Relaxed structures: Pnma Co2Si(001) on Fm-3m CaO(100)

4 cells of Co2Si(001) on 6 of CaO(100), with [100] along [001]; the film is strained by −0.1% and −1.8% in the plane and +1.0% along its normal. The learned potential PET-MAD placed the film on the substrate, for up to three pairs of terminations. DFT then relaxed up to 6 Å on each side of the interface, with the rest of the substrate held and the rest of the film rigid, and the same atoms of each slab alone.

The interface (48 Ca, 64 Co, 48 O and 32 Si atoms), relaxed in r2SCAN+rVV10:
192
Lattice="3.3892 3.3892 0 -10.1675 10.1675 0 0 0 46.08" pbc="T T F"
O -0.001 3.386 7.101
Ca -1.694 5.081 7.07
Ca 1.695 5.081 7.07
O -3.39 6.775 7.101
O -0.001 6.775 7.101
Ca -5.083 8.47 7.07
Ca -1.694 8.47 7.07
O -6.779 10.165 7.101
O -3.39 10.165 7.101
Ca -8.472 11.859 7.07
Ca -5.083 11.859 7.07
O -6.779 13.554 7.101
Ca 0.001 -0.001 9.436
O 1.694 1.694 9.446
Ca -3.388 3.388 9.436
Ca 0.001 3.388 9.436
O -1.695 5.084 9.446
O 1.694 5.084 9.446
Ca -6.778 6.777 9.436
Ca -3.389 6.777 9.436
O -5.085 8.473 9.446
O -1.695 8.473 9.446
Ca -6.778 10.166 9.436
O -5.085 11.862 9.446
O 0 0 11.828
Ca -1.695 1.695 11.828
Ca 1.695 1.695 11.828
O -3.389 3.389 11.828
O 0 3.389 11.828
Ca -5.084 5.084 11.828
Ca -1.695 5.084 11.828
O -6.778 6.778 11.828
O -3.389 6.778 11.828
Ca -8.473 8.473 11.828
Ca -5.084 8.473 11.828
O -6.778 10.167 11.828
Ca 0 0 14.225
O -1.695 1.695 14.225
O 1.695 1.695 14.225
Ca -3.389 3.389 14.225
Ca 0 3.389 14.225
O -5.084 5.084 14.225
O -1.695 5.084 14.225
Ca -6.778 6.778 14.225
Ca -3.389 6.778 14.225
O -8.473 8.473 14.225
O -5.084 8.473 14.225
Ca -6.778 10.167 14.225
O 0 0 16.621
Ca -1.695 1.695 16.621
Ca 1.695 1.695 16.621
O -3.389 3.389 16.621
O 0 3.389 16.621
Ca -5.084 5.084 16.621
Ca -1.695 5.084 16.621
O -6.778 6.778 16.621
O -3.389 6.778 16.621
Ca -8.473 8.473 16.621
Ca -5.084 8.473 16.621
O -6.778 10.167 16.621
Ca 0 0 19.018
O -1.695 1.695 19.018
O 1.695 1.695 19.018
Ca -3.389 3.389 19.018
Ca 0 3.389 19.018
O -5.084 5.084 19.018
O -1.695 5.084 19.018
Ca -6.778 6.778 19.018
Ca -3.389 6.778 19.018
O -8.473 8.473 19.018
O -5.084 8.473 19.018
Ca -6.778 10.167 19.018
Ca 1.672 1.711 21.408
O -0.027 3.41 21.371
Ca -1.714 5.091 21.399
Ca 1.686 5.086 21.36
O -3.397 6.774 21.393
O -0.009 6.776 21.378
Ca -1.691 8.459 21.389
Ca -5.096 11.873 21.368
O -6.741 13.512 21.405
Ca -5.065 8.442 21.453
O -6.759 10.147 21.487
O -3.444 10.212 21.453
O 1.67 5.104 23.572
O -1.695 8.453 23.596
O 1.672 1.705 23.652
Ca -0.006 6.756 23.744
Ca -0.022 3.394 23.777
Ca -3.317 10.062 23.812
Ca 3.274 3.49 23.851
O -1.718 5.082 23.927
Ca -3.366 6.726 23.937
O -5.056 8.421 23.883
Ca -6.832 10.227 23.863
O -8.509 8.531 24.277
Co -4.948 8.203 25.883
Co -1.758 5.078 25.988
Si -8.563 8.618 26.061
Co 0.748 2.712 26.337
Si -0.962 1.126 26.526
Si -6.028 6.256 26.549
Co -6.93 10.31 26.466
Si -3.489 3.616 26.563
Co -2.264 7.456 27.168
Co -7.224 12.503 27.24
Co 0.318 4.881 27.296
Co -4.775 10.077 27.32
Co -3.933 5.732 27.495
Co -1.394 3.172 27.598
Co -9.014 10.766 27.558
Co -6.529 8.313 27.675
Si -4.382 7.854 28.237
Si -1.845 5.311 28.333
Si 0.67 2.686 28.526
Si -6.972 10.358 28.629
Co 2.287 4.358 28.805
Co -0.245 6.924 28.786
Co -2.749 9.429 28.774
Co -5.322 11.989 28.776
Co -0.15 4.486 29.65
Co -2.692 7.014 29.61
Co -5.171 9.517 29.656
Co -7.734 12.141 29.683
Si -1.908 2.709 29.942
Si -4.437 5.248 29.945
Si -9.5 10.352 29.929
Si -6.984 7.765 29.954
Co -2.366 4.792 30.733
Co -4.896 7.319 30.734
Co 0.174 2.241 30.767
Co -7.449 9.854 30.789
Co 1.871 3.939 31.191
Co -0.676 6.479 31.177
Co -3.205 9.011 31.179
Co -5.748 11.554 31.171
Si -0.215 4.386 31.972
Si -2.757 6.928 31.972
Si -5.299 9.47 31.972
Si -7.84 12.011 31.972
Co -1.825 2.78 32.27
Co -4.366 5.322 32.27
Co -6.908 7.864 32.27
Co -9.45 10.405 32.27
Co 0.615 2.671 33.178
Co -1.927 5.213 33.178
Co -4.469 7.755 33.178
Co -7.011 10.297 33.178
Si -0.993 1.066 33.479
Si -3.535 3.608 33.479
Si -6.077 6.15 33.479
Si -8.618 8.692 33.479
Co 0.319 4.92 34.252
Co -2.223 7.462 34.252
Co -4.764 10.004 34.252
Co -7.306 12.546 34.252
Co -1.374 3.228 34.671
Co -3.916 5.77 34.671
Co -6.458 8.311 34.671
Co -9 10.853 34.671
Si 0.683 2.744 35.49
Si -1.858 5.286 35.49
Si -4.4 7.828 35.49
Si -6.942 10.37 35.49
Co 2.296 4.358 35.785
Co -0.246 6.899 35.785
Co -2.788 9.441 35.785
Co -5.33 11.983 35.785
Co -0.127 4.476 36.636
Co -2.669 7.018 36.636
Co -5.211 9.56 36.636
Co -7.753 12.102 36.636
Si -1.869 2.734 36.907
Si -4.411 5.276 36.907
Si -6.952 7.818 36.907
Si -9.494 10.36 36.907
Co 0.19 2.252 37.82
Co -2.351 4.794 37.82
Co -4.893 7.336 37.82
Co -7.435 9.878 37.82
Co 1.868 3.929 38.163
Co -0.674 6.471 38.163
Co -3.216 9.013 38.163
Co -5.758 11.555 38.163
Si -0.283 4.321 38.95
Si -2.825 6.863 38.95
Si -5.366 9.405 38.95
Si -7.908 11.947 38.95
Co -1.926 2.676 39.112
Co -4.468 5.218 39.112
Co -7.01 7.759 39.112
Co -9.552 10.301 39.112

The strained slab of Pnma Co2Si(001) alone (64 Co and 32 Si atoms), relaxed in r2SCAN+rVV10:
96
Lattice="3.3892 3.3892 0 -10.1675 10.1675 0 0 0 25.92" pbc="T T F"
Co 0.622 2.714 6.514
Co -1.921 5.256 6.514
Co -4.462 7.797 6.514
Co -7.004 10.339 6.514
Si -1.028 1.065 6.681
Si -3.57 3.607 6.681
Si -6.112 6.148 6.681
Si -8.653 8.69 6.681
Co 0.247 4.882 7.51
Co -2.295 7.423 7.51
Co -4.837 9.965 7.51
Co -7.378 12.507 7.51
Co -1.476 3.159 7.791
Co -4.018 5.7 7.791
Co -6.559 8.242 7.791
Co -9.101 10.784 7.791
Si 0.61 2.702 8.727
Si -1.932 5.244 8.727
Si -4.474 7.786 8.727
Si -7.016 10.328 8.727
Co 2.253 4.346 9.013
Co -0.288 6.888 9.013
Co -2.83 9.43 9.013
Co -5.372 11.972 9.013
Co -0.163 4.471 9.896
Co -2.705 7.013 9.896
Co -5.247 9.555 9.896
Co -7.789 12.097 9.896
Si -1.938 2.696 10.168
Si -4.48 5.238 10.168
Si -7.022 7.78 10.168
Si -9.564 10.322 10.167
Co 0.131 2.223 10.992
Co -2.411 4.765 10.992
Co -4.953 7.307 10.992
Co -7.495 9.849 10.992
Co 1.829 3.921 11.419
Co -0.713 6.463 11.419
Co -3.255 9.005 11.419
Co -5.797 11.547 11.419
Si -0.264 4.369 12.207
Si -2.805 6.911 12.207
Si -5.347 9.453 12.207
Si -7.889 11.995 12.207
Co -1.873 2.763 12.506
Co -4.415 5.305 12.506
Co -6.957 7.847 12.506
Co -9.499 10.389 12.506
Co 0.566 2.655 13.414
Co -1.976 5.197 13.414
Co -4.518 7.739 13.414
Co -7.06 10.281 13.414
Si -1.041 1.05 13.715
Si -3.583 3.592 13.715
Si -6.125 6.133 13.715
Si -8.667 8.675 13.715
Co 0.271 4.903 14.487
Co -2.271 7.445 14.487
Co -4.813 9.987 14.487
Co -7.355 12.529 14.487
Co -1.423 3.211 14.907
Co -3.964 5.753 14.907
Co -6.506 8.295 14.907
Co -9.048 10.837 14.907
Si 0.635 2.728 15.726
Si -1.907 5.269 15.726
Si -4.449 7.811 15.726
Si -6.991 10.353 15.726
Co 2.247 4.341 16.021
Co -0.295 6.883 16.021
Co -2.837 9.425 16.021
Co -5.378 11.967 16.021
Co -0.176 4.46 16.872
Co -2.718 7.001 16.872
Co -5.26 9.543 16.872
Co -7.802 12.085 16.872
Si -1.917 2.718 17.142
Si -4.459 5.26 17.142
Si -7.001 7.801 17.142
Si -9.543 10.343 17.142
Co 0.142 2.236 18.056
Co -2.4 4.778 18.056
Co -4.942 7.32 18.056
Co -7.484 9.861 18.056
Co 1.819 3.912 18.399
Co -0.722 6.454 18.399
Co -3.264 8.996 18.399
Co -5.806 11.538 18.399
Si -0.331 4.305 19.186
Si -2.873 6.847 19.186
Si -5.415 9.389 19.186
Si -7.957 11.931 19.186
Co -1.975 2.659 19.348
Co -4.517 5.201 19.348
Co -7.058 7.743 19.348
Co -9.6 10.285 19.348
